Relaxed structures: P42/mnm GeO2(100) on P63/m Si3N4(10-10)

5 cells of GeO2(100) on 3 of Si3N4(10-10), with [001] along [0001]; the film is strained by +3.6% and +0.9% in the plane and −2.3% along its normal. The learned potential PET-MAD placed the film on the substrate, for up to three pairs of terminations. DFT then relaxed up to 6 Å on each side of the interface, with the rest of the substrate held and the rest of the film rigid, and the same atoms of each slab alone.

The interface (40 Ge, 72 N, 80 O and 54 Si atoms), relaxed in r2SCAN+rVV10:
246
Lattice="2.9027 0 0 0 22.7912 0 0 0 50.4" pbc="T T F"
N 2.179 3.792 6.84
N 2.179 11.389 6.84
N 2.179 18.986 6.84
N 2.175 6.566 6.958
Si 0.724 7.366 7.019
N 2.175 14.164 6.958
Si 0.724 14.963 7.019
N 2.175 21.761 6.958
Si 0.724 22.56 7.019
N 0.725 1.39 7.141
N 0.725 8.987 7.141
N 0.725 16.584 7.141
Si 2.177 2.332 7.546
Si 2.177 9.929 7.546
Si 2.177 17.526 7.546
Si 2.178 5.009 7.913
Si 2.178 12.606 7.913
Si 2.178 20.203 7.913
N 0.726 5.274 8.868
N 0.726 12.871 8.868
N 0.726 20.468 8.868
N 2.177 2.349 9.302
N 2.177 9.946 9.302
N 2.177 17.543 9.302
Si 0.726 2.409 10.245
Si 0.726 10.006 10.245
Si 0.726 17.604 10.245
Si 0.724 5.399 10.605
Si 0.724 12.996 10.605
Si 0.724 20.593 10.605
N 2.175 6.233 11.047
N 2.175 13.83 11.047
N 2.175 21.427 11.047
N 0.725 1.015 11.263
N 0.725 3.803 11.269
N 0.725 8.612 11.263
N 0.725 11.4 11.269
N 0.725 16.209 11.263
N 0.725 18.997 11.269
Si 2.177 0.215 11.756
Si 2.177 7.812 11.756
Si 2.177 15.409 11.756
Si 0.726 3.583 12.992
Si 0.726 11.18 12.992
Si 0.726 18.777 12.992
N 2.177 0 13.47
N 2.177 2.776 13.491
N 2.177 7.597 13.47
N 2.177 10.373 13.491
N 2.177 15.194 13.47
N 2.177 17.97 13.491
N 0.726 5.169 13.692
N 0.726 12.766 13.692
N 0.726 20.363 13.692
Si 2.177 6.005 14.141
Si 2.177 13.602 14.141
Si 2.177 21.199 14.141
Si 2.177 1.377 14.514
Si 2.177 8.974 14.514
Si 2.177 16.571 14.514
N 0.726 1.406 15.462
N 0.726 9.003 15.462
N 0.726 16.6 15.462
N 2.177 6.191 15.864
N 2.177 13.788 15.864
N 2.177 21.385 15.864
Si 0.726 6.22 16.813
Si 0.726 13.817 16.813
Si 0.726 21.414 16.813
Si 0.726 1.592 17.186
Si 0.726 9.189 17.186
Si 0.726 16.787 17.186
N 2.177 2.428 17.635
N 2.177 10.025 17.635
N 2.177 17.622 17.635
N 0.726 4.821 17.836
N 0.726 12.418 17.836
N 0.726 20.015 17.836
N 0.726 0 17.857
N 0.726 7.597 17.857
N 0.726 15.194 17.857
Si 2.177 4.014 18.335
Si 2.177 11.611 18.335
Si 2.177 19.208 18.335
Si 0.726 7.382 19.571
Si 0.726 14.979 19.571
Si 0.726 22.576 19.571
N 2.177 6.57 20.036
N 2.178 18.985 20.015
N 2.177 21.766 20.022
N 2.177 3.768 20.081
N 2.177 11.405 20.062
N 2.177 14.172 20.063
N 0.725 1.357 20.29
N 0.726 8.965 20.29
N 0.728 16.563 20.273
Si 2.179 17.411 20.706
Si 2.176 2.162 20.79
Si 2.177 9.811 20.751
Si 2.179 20.37 21.031
Si 2.177 5.186 21.079
Si 2.177 12.79 21.123
N 0.728 20.415 21.94
N 0.726 5.259 22.014
N 0.726 12.854 22.08
N 2.178 17.716 22.397
N 2.177 10.009 22.472
N 2.176 2.121 22.555
Si 0.727 17.813 23.346
Si 0.725 10.111 23.439
Si 0.725 2.321 23.533
Si 0.728 20.581 23.651
Si 0.727 5.291 23.759
Si 0.726 12.957 23.844
N 2.18 21.481 23.995
N 0.728 16.252 24.144
N 2.178 6.166 24.235
N 2.177 13.874 24.263
N 0.726 3.751 24.385
N 0.727 8.59 24.357
N 0.728 19.092 24.445
N 0.725 11.406 24.526
Si 2.179 15.527 24.586
Si 2.178 7.786 24.716
N 0.728 0.968 24.801
Si 2.18 0.059 24.962
O 2.174 16.07 26.306
O 2.179 7.749 26.476
O 2.18 22.058 26.548
O 2.174 3.258 26.63
O 2.177 12.686 26.761
Ge 0.728 21.088 27.447
Ge 0.723 2.722 27.526
Ge 0.725 11.907 27.471
Ge 0.727 7.18 27.601
Ge 0.722 16.078 27.57
O 2.179 20.007 27.984
O 2.177 10.755 28.203
O 2.179 6.197 28.303
O 2.174 1.638 28.361
O 2.173 15.34 28.508
O 0.725 17.678 28.531
O 0.721 4.034 28.836
O 0.727 8.575 28.757
O 0.72 13.119 28.924
O 0.725 22.236 28.852
Ge 2.175 18.548 29.533
Ge 2.178 9.496 29.62
Ge 2.176 0.359 29.688
Ge 2.172 4.868 29.701
Ge 2.172 13.953 29.775
O 0.723 19.427 30.353
O 0.721 5.751 30.527
O 0.727 10.328 30.483
O 0.724 1.171 30.571
O 0.721 14.825 30.614
O 2.174 8.014 30.905
O 2.174 17.14 30.879
O 2.175 21.671 30.935
O 2.174 3.451 30.95
O 2.174 12.547 30.977
Ge 0.723 2.614 31.82
Ge 0.723 7.172 31.82
Ge 0.723 11.73 31.82
Ge 0.723 16.289 31.82
Ge 0.723 20.847 31.82
O 2.174 1.787 32.706
O 2.174 6.345 32.706
O 2.174 10.904 32.706
O 2.174 15.462 32.706
O 2.174 20.02 32.706
O 0.723 4.067 33.083
O 0.723 8.625 33.083
O 0.723 13.183 33.083
O 0.723 17.741 33.083
O 0.723 22.3 33.083
Ge 2.175 0.334 33.97
Ge 2.175 4.893 33.97
Ge 2.175 9.451 33.97
Ge 2.175 14.009 33.97
Ge 2.175 18.567 33.97
O 0.723 1.161 34.855
O 0.723 5.72 34.855
O 0.723 10.278 34.855
O 0.723 14.836 34.855
O 0.723 19.395 34.855
O 2.174 3.44 35.232
O 2.174 7.999 35.232
O 2.174 12.557 35.232
O 2.174 17.115 35.232
O 2.174 21.673 35.232
Ge 0.723 2.614 36.118
Ge 0.723 7.172 36.118
Ge 0.723 11.73 36.118
Ge 0.723 16.289 36.118
Ge 0.723 20.847 36.118
O 2.174 1.787 37.004
O 2.174 6.345 37.004
O 2.174 10.904 37.004
O 2.174 15.462 37.004
O 2.174 20.02 37.004
O 0.723 4.067 37.38
O 0.723 8.625 37.38
O 0.723 13.183 37.38
O 0.723 17.741 37.38
O 0.723 22.3 37.38
Ge 2.175 0.334 38.267
Ge 2.175 4.893 38.267
Ge 2.175 9.451 38.267
Ge 2.175 14.009 38.267
Ge 2.175 18.567 38.267
O 0.723 1.165 39.149
O 0.723 5.723 39.149
O 0.723 10.281 39.149
O 0.723 14.839 39.149
O 0.723 19.398 39.149
O 2.174 3.445 39.538
O 2.174 8.003 39.538
O 2.174 12.561 39.538
O 2.174 17.12 39.538
O 2.174 21.678 39.538
Ge 0.722 2.616 40.414
Ge 0.722 7.175 40.414
Ge 0.722 11.733 40.414
Ge 0.722 16.291 40.414
Ge 0.722 20.849 40.414
O 2.173 1.727 41.266
O 2.173 6.285 41.266
O 2.173 10.844 41.266
O 2.173 15.402 41.266
O 2.173 19.96 41.266
O 0.723 3.909 41.761
O 0.723 8.467 41.761
O 0.723 13.025 41.761
O 0.723 17.584 41.761
O 0.723 22.142 41.761
Ge 2.17 0.421 42.561
Ge 2.17 4.98 42.561
Ge 2.17 9.538 42.561
Ge 2.17 14.096 42.561
Ge 2.17 18.654 42.561
O 0.718 0.911 43.54
O 0.718 5.469 43.54
O 0.718 10.027 43.54
O 0.718 14.585 43.54
O 0.718 19.144 43.54

The strained slab of P42/mnm GeO2(100) alone (40 Ge and 80 O atoms), relaxed in r2SCAN+rVV10:
120
Lattice="2.9027 0 0 0 22.7912 0 0 0 30.24" pbc="T T F"
O 2.172 3.254 6.635
O 2.172 7.813 6.635
O 2.172 12.371 6.636
O 2.172 16.929 6.635
O 2.172 21.487 6.635
Ge 0.72 2.763 7.61
Ge 0.721 7.322 7.61
Ge 0.721 11.88 7.611
Ge 0.721 16.438 7.611
Ge 0.721 20.997 7.611
O 2.173 1.692 8.412
O 2.174 6.251 8.413
O 2.173 10.808 8.413
O 2.174 15.367 8.413
O 2.173 19.926 8.414
O 0.722 4.068 8.902
O 0.723 8.626 8.904
O 0.722 13.184 8.904
O 0.722 17.742 8.903
O 0.722 22.3 8.904
Ge 2.174 0.397 9.754
Ge 2.173 4.956 9.754
Ge 2.174 9.514 9.754
Ge 2.173 14.072 9.755
Ge 2.173 18.63 9.755
O 0.722 1.227 10.632
O 0.722 5.785 10.632
O 0.723 10.343 10.631
O 0.722 14.902 10.632
O 0.722 19.461 10.631
O 2.174 3.506 11.019
O 2.174 8.064 11.018
O 2.174 12.622 11.019
O 2.174 17.18 11.019
O 2.174 21.739 11.018
Ge 0.723 2.672 11.897
Ge 0.723 7.23 11.897
Ge 0.723 11.788 11.897
Ge 0.723 16.346 11.897
Ge 0.723 20.905 11.897
O 2.174 1.845 12.783
O 2.174 6.403 12.783
O 2.174 10.961 12.783
O 2.174 15.52 12.783
O 2.174 20.078 12.783
O 0.723 4.124 13.159
O 0.723 8.682 13.159
O 0.723 13.241 13.159
O 0.723 17.799 13.159
O 0.723 22.357 13.159
Ge 2.175 0.392 14.046
Ge 2.175 4.95 14.046
Ge 2.175 9.508 14.046
Ge 2.175 14.067 14.046
Ge 2.175 18.625 14.046
O 0.723 1.219 14.932
O 0.723 5.777 14.932
O 0.723 10.336 14.932
O 0.723 14.894 14.932
O 0.723 19.452 14.932
O 2.174 3.498 15.309
O 2.174 8.056 15.309
O 2.174 12.614 15.309
O 2.174 17.173 15.309
O 2.174 21.731 15.309
Ge 0.723 2.672 16.194
Ge 0.723 7.23 16.194
Ge 0.723 11.788 16.194
Ge 0.723 16.346 16.194
Ge 0.723 20.905 16.194
O 2.174 1.845 17.081
O 2.174 6.403 17.081
O 2.174 10.961 17.081
O 2.174 15.52 17.081
O 2.174 20.078 17.081
O 0.723 4.124 17.457
O 0.723 8.682 17.457
O 0.723 13.241 17.457
O 0.723 17.799 17.457
O 0.723 22.357 17.457
Ge 2.175 0.392 18.344
Ge 2.175 4.95 18.344
Ge 2.175 9.508 18.344
Ge 2.175 14.067 18.344
Ge 2.175 18.625 18.344
O 0.723 1.222 19.226
O 0.723 5.78 19.226
O 0.723 10.339 19.226
O 0.723 14.897 19.226
O 0.723 19.455 19.226
O 2.174 3.502 19.615
O 2.174 8.061 19.615
O 2.174 12.619 19.615
O 2.174 17.177 19.615
O 2.174 21.735 19.615
Ge 0.722 2.674 20.491
Ge 0.722 7.232 20.491
Ge 0.722 11.79 20.491
Ge 0.722 16.349 20.491
Ge 0.722 20.907 20.491
O 2.173 1.785 21.343
O 2.173 6.343 21.343
O 2.173 10.901 21.343
O 2.173 15.459 21.343
O 2.173 20.018 21.343
O 0.723 3.967 21.838
O 0.723 8.525 21.838
O 0.723 13.083 21.838
O 0.723 17.641 21.838
O 0.723 22.2 21.838
Ge 2.17 0.479 22.638
Ge 2.17 5.037 22.638
Ge 2.17 9.595 22.638
Ge 2.17 14.154 22.638
Ge 2.17 18.712 22.638
O 0.718 0.968 23.617
O 0.718 5.527 23.617
O 0.718 10.085 23.617
O 0.718 14.643 23.617
O 0.718 19.201 23.617
